Relaxed surfaces of YNaSe2Cd2Te2 (P-3m1)

Miller indices refer to the conventional cell with roughly a = 4.4 Å, c = 14.3 Å. A slab's termination, or an adsorbate's site, needn't be the most stable one. Unless it was free, the lattice is the bulk crystal's, which may come from another functional.

A (01-12) slab (8 Cd, 4 Na, 8 Se, 8 Te and 4 Y atoms), relaxed in r2SCAN+rVV10:
32
Lattice="4.3729 0 0 0 16.4414 0 0 0 26.8776" pbc="T T F"
Te 0 5.689 7.91
Se 2.186 14.6 8.225
Na 2.186 8.427 8.303
Cd 2.186 4.098 8.368
Te 0 10.56 8.366
Se 2.186 1.646 9.024
Y 0 16.101 8.97
Cd 2.186 12.112 9.141
Cd 0 5.901 10.797
Te 2.186 7.53 11.358
Na 0 9.97 11.475
Se 0 16.258 11.728
Y 2.186 1.684 11.915
Te 2.186 12.225 12.046
Se 0 3.566 12.096
Cd 0 13.785 12.723
Cd 2.186 7.891 14.155
Se 2.186 1.668 14.782
Te 0 9.45 14.832
Y 0 3.55 14.963
Se 2.186 5.418 15.15
Na 2.186 11.705 15.403
Te 0 14.145 15.52
Cd 2.186 15.775 16.08
Cd 0 9.563 17.737
Se 0 3.588 17.853
Y 2.186 5.574 17.908
Cd 0 1.136 18.509
Te 2.186 11.115 18.512
Na 0 13.248 18.575
Se 0 7.075 18.652
Te 2.186 15.986 18.967

A (0001) slab (4 Cd, 2 Na, 4 Se, 4 Te and 2 Y atoms), relaxed in r2SCAN+rVV10:
16
Lattice="4.3729 0 0 0 7.5741 0 0 0 29.8929" pbc="T T F"
Na 0 7.487 8.201
Te 0 2.55 9.558
Te 2.186 6.273 9.777
Cd 2.186 1.339 10.84
Cd 0 4.943 10.945
Se 2.186 1.288 13.488
Se 0 5.027 13.547
Y 0 0.027 14.908
Y 2.186 3.76 14.985
Se 2.186 6.334 16.346
Se 0 2.499 16.405
Cd 2.186 6.418 18.947
Cd 0 2.448 19.053
Te 0 5.088 20.116
Te 2.186 1.237 20.335
Na 2.186 3.874 21.692

A (01-13) slab (8 Cd, 4 Na, 8 Se, 8 Te and 4 Y atoms), relaxed in r2SCAN+rVV10 with the first 14 atoms held:
32
Lattice="4.3729 0 0 -2.1864 18.494 0 0 0 26.1193" pbc="T T F"
Cd 2.186 3.974 10.88
Na 2.186 8.084 10.88
Cd 2.186 12.194 10.88
Te 0 5.718 11.122
Se 0 16.591 12.256
Y 0 0 12.374
Se 2.186 1.903 12.493
Te 2.186 12.776 13.626
Cd 0 6.3 13.869
Na 0 10.41 13.869
Cd 0 14.52 13.868
Te 2.186 8.044 14.111
Se 0 0.424 15.244
Y 2.186 2.326 15.363
Te 2.186 7.927 7.083
Na 0 5.777 7.95
Te 2.186 3.321 7.991
Cd 0 9.153 8.167
Cd 0 1.794 8.568
Se 2.186 14.283 9.245
Se 2.186 17.918 9.458
Y 0 15.958 9.618
Te 0 10.448 10.575
Se 0 4.08 15.131
Cd 2.186 16.646 16.354
Te 0 15.043 16.711
Cd 2.186 8.635 17.018
Na 2.186 12.428 16.987
Te 0 10.386 17.099
Y 0 4.567 17.892
Se 2.186 2.653 18.058
Se 2.186 6.311 18.176

A (01-14) slab (8 Cd, 4 Na, 8 Se, 8 Te and 4 Y atoms), relaxed in r2SCAN+rVV10 with the first 16 atoms held:
32
Lattice="4.3729 0 0 0 21.0338 0 0 0 24.35" pbc="T T F"
Te 0 10.097 10.286
Cd 2.186 11.858 10.277
Se 0 20.207 10.708
Na 2.186 7.79 10.861
Y 2.186 18.306 10.861
Se 0 16.406 11.014
Cd 2.186 3.721 11.445
Te 0 5.482 11.437
Te 2.186 12.824 12.913
Cd 0 14.585 12.905
Se 2.186 1.9 13.336
Y 0 0 13.489
Na 0 10.517 13.489
Se 2.186 19.134 13.642
Cd 0 6.449 14.073
Te 2.186 8.209 14.065
Te 2.186 7.18 7.135
Cd 0 8.542 8.037
Na 0 5.151 8.225
Se 2.186 17.51 8.172
Y 0 15.628 8.421
Se 2.186 13.777 8.5
Te 2.186 2.768 8.667
Cd 0 1.252 9.293
Cd 2.186 17.054 15.057
Te 0 15.538 15.683
Se 0 4.529 15.85
Y 2.186 2.678 15.929
Na 2.186 13.156 16.125
Se 0 0.797 16.178
Cd 2.186 9.764 16.313
Te 0 11.127 17.215
